Relaxed structures from a DFT study of one Sb atom on free-standing monolayer h-BN with a four-atom hole (one N and its three neighbours) whose 6 rim atoms are replaced by O

They can include metastable forms and reference structures, such as a clean host or a free molecule. Learned potentials proposed many of the starting structures, and made any amorphous part.

A slab (B33N29O6Sb, net moment 1 μB), relaxed in r2SCAN+rVV10:
69
Lattice="14.9964 0 0 -7.4982 12.9873 0 0 0 14" pbc="T T F"
N 7.463 0.004 5.693
B 3.678 0.671 5.678
B 6.208 0.722 5.689
B 8.718 0.722 5.688
B 11.248 0.671 5.671
N 3.65 2.129 5.679
N 11.277 2.129 5.677
N 6.199 2.164 5.686
N 8.728 2.164 5.685
O -1.236 2.259 5.672
O 1.166 2.259 5.668
B -0.035 2.929 5.678
B 2.401 2.883 5.679
B 4.926 2.866 5.684
B 7.463 2.885 5.686
B 10.001 2.866 5.683
B 12.525 2.883 5.68
N 2.456 4.33 5.688
N 4.954 4.319 5.686
N 7.463 4.331 5.685
N 9.972 4.319 5.686
N 12.47 4.33 5.689
N -0.035 4.363 5.69
B 3.71 5.048 5.69
B 11.216 5.048 5.69
B -1.287 5.068 5.695
B 1.217 5.068 5.694
B 6.211 5.054 5.686
B 8.715 5.054 5.686
N -1.286 6.503 5.701
N 1.216 6.504 5.7
N 3.716 6.494 5.693
N 6.219 6.51 5.684
N 8.707 6.51 5.686
N 11.21 6.494 5.694
B -2.536 7.216 5.7
B -0.035 7.221 5.703
B 2.466 7.216 5.698
B 4.965 7.222 5.687
B 9.961 7.222 5.69
B 7.463 7.261 5.683
N -2.528 8.655 5.701
N -0.035 8.66 5.705
N 2.458 8.655 5.698
N 4.96 8.667 5.682
N 7.463 8.735 5.676
N 9.966 8.667 5.688
B -3.772 9.372 5.694
B -1.282 9.38 5.703
B 1.211 9.38 5.701
B 3.702 9.372 5.688
B 6.186 9.438 5.67
B 8.74 9.438 5.678
O -6.179 10.821 5.668
N -3.756 10.808 5.689
N -1.277 10.822 5.7
N 1.207 10.822 5.698
N 3.686 10.808 5.682
O 6.109 10.82 5.651
B -4.998 11.526 5.675
B -2.52 11.54 5.693
B -0.035 11.547 5.698
B 2.45 11.54 5.688
B 4.928 11.525 5.663
O -4.978 12.9 5.664
O 4.908 12.9 5.65
N -2.539 12.982 5.687
N 2.469 12.982 5.683
Sb 7.379 12.933 8.349

A slab (B33N29O6Sb, net moment 1 μB), relaxed in r2SCAN+rVV10:
69
Lattice="14.9964 0 0 -7.4982 12.9873 0 0 0 14" pbc="T T F"
N 4.968 0.006 5.697
N 7.472 0.015 5.703
N 9.976 0.006 5.697
B 3.688 0.682 5.688
B 6.217 0.733 5.7
B 8.727 0.733 5.7
B 11.257 0.682 5.688
N 3.659 2.14 5.689
N 11.286 2.14 5.689
N 6.208 2.175 5.697
N 8.737 2.175 5.697
O -1.227 2.27 5.671
O 1.175 2.27 5.671
B -0.026 2.94 5.682
B 2.41 2.894 5.687
B 4.935 2.877 5.695
B 7.472 2.896 5.698
B 10.01 2.877 5.695
B 12.534 2.894 5.687
N 2.465 4.341 5.698
N 4.963 4.33 5.698
N 7.472 4.342 5.697
N 9.981 4.33 5.697
N 12.479 4.341 5.698
N -0.026 4.374 5.7
B -1.278 5.079 5.704
B 1.226 5.079 5.705
B 3.719 5.06 5.701
B 6.22 5.065 5.698
B 8.724 5.065 5.698
B 11.225 5.06 5.701
N -1.277 6.515 5.712
N 1.225 6.515 5.712
N 3.725 6.506 5.706
N 6.228 6.521 5.699
N 8.716 6.521 5.698
N 11.22 6.506 5.705
B -2.527 7.227 5.711
B -0.026 7.232 5.715
B 2.475 7.227 5.711
B 4.974 7.233 5.702
B 9.97 7.233 5.702
B 7.472 7.272 5.697
N -2.519 8.666 5.711
N -0.026 8.671 5.716
N 2.467 8.666 5.711
N 4.969 8.679 5.699
N 7.472 8.746 5.692
N 9.975 8.679 5.699
B -3.763 9.383 5.703
B -1.272 9.391 5.714
B 1.22 9.391 5.714
B 3.711 9.383 5.703
B 6.195 9.449 5.69
B 8.749 9.449 5.69
O -6.17 10.832 5.678
N -3.747 10.819 5.697
N -1.268 10.833 5.71
N 1.216 10.833 5.71
N 3.695 10.819 5.697
O 6.118 10.832 5.677
B -4.988 11.536 5.685
B 4.936 11.536 5.684
B -2.511 11.551 5.702
B -0.026 11.559 5.709
B 2.459 11.551 5.702
O -4.969 12.911 5.677
O 4.917 12.911 5.676
Sb 7.468 12.92 8.329

A slab (B33N29O6Sb, net moment 1 μB), relaxed in r2SCAN+rVV10:
69
Lattice="14.9964 0 0 -7.4982 12.9873 0 0 0 14" pbc="T T F"
O -1.202 2.257 5.64
O 1.2 2.257 5.64
B -0.001 2.927 5.647
O -6.145 10.819 5.64
O 6.142 10.819 5.639
B -4.964 11.523 5.646
B 4.962 11.523 5.646
O -4.944 12.899 5.64
O 4.942 12.898 5.639
N 7.497 0.002 5.663
B 3.712 0.669 5.651
B 6.242 0.72 5.661
B 8.752 0.72 5.661
B 11.282 0.669 5.651
N 3.683 2.127 5.653
N 11.311 2.127 5.653
N 6.232 2.162 5.66
N 8.762 2.162 5.66
B 2.435 2.881 5.651
B 4.959 2.864 5.658
B 7.497 2.883 5.66
B 10.035 2.864 5.658
B 12.559 2.881 5.651
N -2.493 4.328 5.658
N 2.49 4.328 5.658
N 4.988 4.317 5.66
N 7.497 4.329 5.66
N 10.006 4.317 5.66
N -0.001 4.361 5.658
B 3.744 5.047 5.661
B 11.25 5.047 5.661
B -1.253 5.066 5.661
B 1.25 5.066 5.662
B 6.245 5.052 5.66
B 8.749 5.052 5.66
N -1.252 6.502 5.666
N 1.25 6.502 5.666
N 3.75 6.493 5.663
N 6.253 6.508 5.659
N 8.741 6.508 5.659
N 11.244 6.493 5.663
B -2.502 7.214 5.666
B -0.001 7.219 5.668
B 2.499 7.214 5.666
B 4.999 7.22 5.661
B 9.995 7.22 5.661
B 7.497 7.259 5.658
N -4.997 8.665 5.658
N -2.494 8.653 5.666
N -0.001 8.658 5.669
N 2.492 8.653 5.666
N 4.994 8.665 5.658
N 7.497 8.733 5.653
B -3.738 9.37 5.661
B -1.248 9.378 5.668
B 1.245 9.378 5.668
B 3.735 9.37 5.661
B 6.22 9.437 5.651
B 8.774 9.437 5.651
N -3.723 10.807 5.657
N -1.243 10.82 5.666
N 1.241 10.82 5.666
N 3.72 10.807 5.657
B -2.486 11.538 5.661
B -0.001 11.546 5.666
B 2.484 11.538 5.661
N -2.505 12.981 5.658
N 2.503 12.981 5.658
Sb 14.993 0.001 8.361

A slab (B33N29O6Sb, net moment 1 μB), relaxed in r2SCAN+rVV10:
69
Lattice="14.9964 0 0 -7.4982 12.9873 0 0 0 14" pbc="T T F"
N 7.496 0.001 5.699
B 3.712 0.669 5.693
B 6.241 0.72 5.698
B 8.751 0.72 5.699
B 11.281 0.669 5.694
N 3.683 2.127 5.694
N 11.31 2.127 5.694
N 6.232 2.162 5.698
N 8.761 2.162 5.699
O -1.203 2.257 5.682
O 1.199 2.257 5.684
B -0.002 2.927 5.686
B 2.435 2.881 5.692
B 4.959 2.863 5.698
B 7.496 2.883 5.699
B 10.034 2.863 5.697
B 12.558 2.881 5.69
N -2.493 4.328 5.693
N 2.49 4.328 5.694
N 4.988 4.317 5.698
N 7.496 4.328 5.699
N 10.005 4.317 5.697
N -0.002 4.361 5.691
B 3.744 5.046 5.697
B 11.249 5.046 5.696
B -1.254 5.066 5.694
B 1.25 5.066 5.695
B 6.244 5.051 5.699
B 8.749 5.051 5.698
N -1.253 6.501 5.696
N 1.249 6.501 5.697
N 3.749 6.492 5.698
N 6.252 6.507 5.698
N 8.741 6.507 5.697
N 11.244 6.492 5.696
B -2.502 7.214 5.697
B -0.002 7.218 5.698
B 2.499 7.214 5.698
B 4.999 7.22 5.698
B 9.994 7.22 5.696
B 7.496 7.258 5.697
N -4.997 8.665 5.693
N -2.495 8.652 5.697
N -0.002 8.658 5.699
N 2.491 8.652 5.698
N 4.994 8.665 5.696
N 7.496 8.732 5.693
B -3.739 9.369 5.695
B -1.248 9.377 5.698
B 1.245 9.377 5.699
B 3.735 9.37 5.697
B 6.219 9.436 5.693
B 8.774 9.436 5.69
O -6.145 10.818 5.681
N -3.723 10.806 5.693
N -1.244 10.819 5.698
N 1.24 10.819 5.699
N 3.719 10.806 5.695
O 6.142 10.818 5.686
B -4.965 11.523 5.687
B -2.487 11.538 5.696
B -0.002 11.545 5.699
B 2.483 11.538 5.697
B 4.961 11.523 5.69
O -4.945 12.898 5.686
O 4.941 12.898 5.687
N -2.506 12.98 5.696
N 2.502 12.98 5.697
Sb 0.013 0.048 8.319

A slab (B33N29O6), relaxed in r2SCAN+rVV10:
68
Lattice="14.9964 0 0 -7.4982 12.9873 0 0 0 14" pbc="T T F"
N 7.463 0.004 6.998
B 3.678 0.67 6.98
B 6.208 0.722 6.989
B 8.718 0.722 6.992
B 11.249 0.67 6.986
N 3.65 2.129 6.977
N 11.277 2.129 6.98
N 6.198 2.164 6.979
N 8.728 2.164 6.981
O -1.236 2.259 6.976
O 1.166 2.259 6.975
B -0.035 2.927 6.983
B 2.4 2.883 6.98
B 4.925 2.866 6.978
B 7.463 2.885 6.978
B 10.001 2.866 6.98
B 12.526 2.883 6.981
N 2.456 4.33 6.99
N 4.954 4.319 6.979
N 7.463 4.331 6.975
N 9.972 4.319 6.979
N 12.47 4.33 6.99
N -0.035 4.362 6.997
B 3.71 5.048 6.989
B 11.216 5.048 6.988
B -1.286 5.067 7
B 1.216 5.067 7.001
B 6.211 5.054 6.978
B 8.715 5.054 6.977
N -1.286 6.503 7.013
N 1.216 6.503 7.014
N 3.716 6.494 6.998
N 6.219 6.51 6.981
N 8.707 6.51 6.979
N 11.211 6.494 6.995
B -2.536 7.216 7.008
B -0.035 7.221 7.019
B 2.466 7.216 7.011
B 4.965 7.222 6.992
B 9.961 7.222 6.988
B 7.463 7.261 6.98
N -2.528 8.655 7.012
N -0.035 8.66 7.025
N 2.458 8.655 7.018
N 4.96 8.667 6.996
N 7.463 8.734 6.98
N 9.966 8.667 6.99
B -3.772 9.372 7
B -1.282 9.38 7.019
B 1.211 9.38 7.022
B 3.702 9.372 7.007
B 6.186 9.439 6.986
B 8.74 9.439 6.982
O -6.179 10.82 6.977
N -3.757 10.809 6.997
N -1.277 10.822 7.014
N 1.207 10.822 7.018
N 3.687 10.809 7.005
O 6.109 10.82 6.983
B -5 11.526 6.983
B -2.521 11.54 7.001
B -0.035 11.547 7.011
B 2.45 11.54 7.007
B 4.93 11.526 6.99
O -4.978 12.901 6.975
O 4.908 12.901 6.983
N -2.539 12.982 6.99
N 2.469 12.982 6.995
